Relaxed structures from a DFT study of a proton bound to O at the 180° domain wall on (010) in polar orthorhombic (Pca21) HfO2

They can include metastable forms and reference structures, such as a clean host or a free molecule. Learned potentials proposed many of the starting structures, and made any amorphous part.

The defect with the wall at one place (HHf56O112, charge +1), relaxed in r2SCAN+rVV10:
169
Lattice="5.0433 5.2312 0 -5.0433 5.2312 0 0.0001 0.0002 35.0619" pbc="T T T"
O -1.217 1.364 0.225
O -3.739 6.478 0.226
O 1.304 6.478 0.225
O -1.217 6.595 0.224
Hf 0.08 2.796 1.148
Hf -2.441 5.05 1.15
Hf 2.602 5.049 1.149
Hf 0.08 8.027 1.148
O -3.091 3.282 2.106
O 1.952 3.282 2.107
O -0.568 4.566 2.106
O -0.569 9.797 2.106
O -0.556 1.951 2.881
O -3.076 5.899 2.882
O 1.966 5.9 2.882
O -0.557 7.182 2.881
Hf 0.102 0.179 3.829
Hf 0.102 5.41 3.829
Hf -2.419 7.674 3.83
Hf 2.624 7.674 3.83
O -1.165 3.858 4.789
O -3.685 3.998 4.788
O 1.357 3.998 4.789
O -1.165 9.09 4.788
O -1.159 1.239 5.212
O -1.159 6.47 5.212
O -3.681 6.618 5.211
O 1.362 6.618 5.211
Hf 0.099 2.795 6.147
Hf -2.423 5.066 6.149
Hf 0.099 8.026 6.149
Hf 2.62 5.065 6.15
O -3.107 3.31 7.14
O 1.936 3.31 7.14
O -0.584 4.552 7.141
O -0.584 9.784 7.139
O -0.572 1.944 7.875
O -3.092 5.921 7.875
O 1.952 5.92 7.876
O -0.571 7.176 7.876
Hf 0.11 0.186 8.827
Hf 0.11 5.413 8.829
Hf -2.412 7.686 8.83
Hf 2.633 7.685 8.829
O -1.157 3.857 9.809
O -3.679 4.013 9.809
O 1.364 4.012 9.81
O -1.158 9.094 9.808
O -1.143 1.241 10.226
O -1.143 6.475 10.222
O -3.666 6.632 10.22
O 1.379 6.632 10.222
Hf 0.112 8.037 11.143
Hf 0.111 2.799 11.16
Hf -2.41 5.076 11.152
Hf 2.63 5.075 11.155
O -0.568 4.563 12.149
O -3.101 3.324 12.163
O 1.949 3.318 12.156
O -0.577 9.788 12.163
O -0.559 1.952 12.905
O -3.08 5.926 12.884
O 1.964 5.932 12.889
O -0.554 7.188 12.885
Hf 0.125 0.185 13.842
Hf 0.117 5.439 13.825
Hf -2.378 7.688 13.825
Hf 2.633 7.692 13.838
O -1.15 3.887 14.79
O -3.666 4.024 14.848
O 1.379 4.024 14.803
O -1.147 9.103 14.841
O -1.126 6.478 15.243
O -3.638 6.64 15.216
O 1.389 6.64 15.239
O -1.124 1.268 15.274
Hf 0.152 2.841 16.04
Hf -2.396 5.078 16.196
Hf 2.637 5.079 16.191
Hf 0.123 8.038 16.183
O -3.096 3.318 17.204
O 1.947 3.313 17.168
O -0.544 4.529 17.167
O -0.577 9.831 17.198
O -0.493 2.012 17.926
O -3.09 5.91 17.912
O 1.968 5.939 17.913
O -0.552 7.178 17.908
H -0.18 2.748 18.481
Hf -4.916 5.329 18.933
Hf 0.1 5.414 18.884
Hf -2.403 7.668 18.876
Hf 2.518 7.674 18.939
O -1.144 3.796 19.801
O 1.361 3.99 19.818
O -3.68 3.983 19.87
O -1.148 9.045 19.86
O -1.174 6.437 20.248
O 3.864 6.44 20.204
O -3.697 6.609 20.242
O 1.328 6.599 20.279
Hf 2.619 5.041 21.23
Hf 0.108 2.768 21.255
Hf -2.409 5.051 21.255
Hf 0.08 7.999 21.273
O -3.088 3.268 22.174
O 1.955 3.268 22.169
O -0.565 4.548 22.163
O -0.571 9.784 22.176
O -0.601 1.921 22.933
O -3.121 5.893 22.931
O 1.924 5.886 22.933
O -0.606 7.152 22.951
Hf 0.057 0.161 23.933
Hf 0.063 5.389 23.932
Hf 2.579 7.649 23.927
Hf -2.466 7.653 23.935
O 1.277 3.844 24.828
O -1.244 3.969 24.822
O 3.798 3.97 24.827
O 1.278 9.075 24.825
O -1.215 6.466 25.283
O 3.829 6.468 25.28
O -3.737 6.578 25.279
O 1.306 6.576 25.278
Hf 0.012 2.781 26.233
Hf -2.507 5.034 26.233
Hf 2.535 5.036 26.235
Hf 0.013 8.012 26.232
O -1.86 3.263 27.161
O -4.383 4.556 27.161
O 0.66 4.556 27.161
O -1.86 8.494 27.162
O 0.667 1.932 27.939
O -1.857 5.888 27.94
O 3.188 5.889 27.939
O 0.667 7.164 27.939
Hf 0.01 0.164 28.914
Hf 0.01 5.395 28.914
Hf -2.512 7.66 28.915
Hf 2.531 7.66 28.915
O 1.27 3.846 29.84
O -1.252 3.98 29.84
O 3.792 3.981 29.84
O 1.27 9.077 29.84
O -1.243 1.364 30.272
O -3.765 6.463 30.273
O 1.278 6.464 30.272
O -1.243 6.595 30.273
Hf 0.01 2.785 31.23
Hf -2.511 5.046 31.23
Hf 2.532 5.046 31.23
Hf 0.01 8.016 31.23
O -1.855 3.274 32.172
O -4.377 4.559 32.172
O 0.666 4.56 32.171
O -1.855 8.505 32.172
O 0.681 1.945 32.95
O -1.842 5.891 32.951
O 3.201 5.891 32.951
O 0.681 7.176 32.951
Hf 0.033 0.177 33.911
Hf 0.033 5.408 33.911
Hf -2.489 7.662 33.912
Hf 2.555 7.661 33.912
O -1.19 3.861 34.831
O -3.711 3.981 34.83
O 1.332 3.981 34.829
O -1.19 9.092 34.831
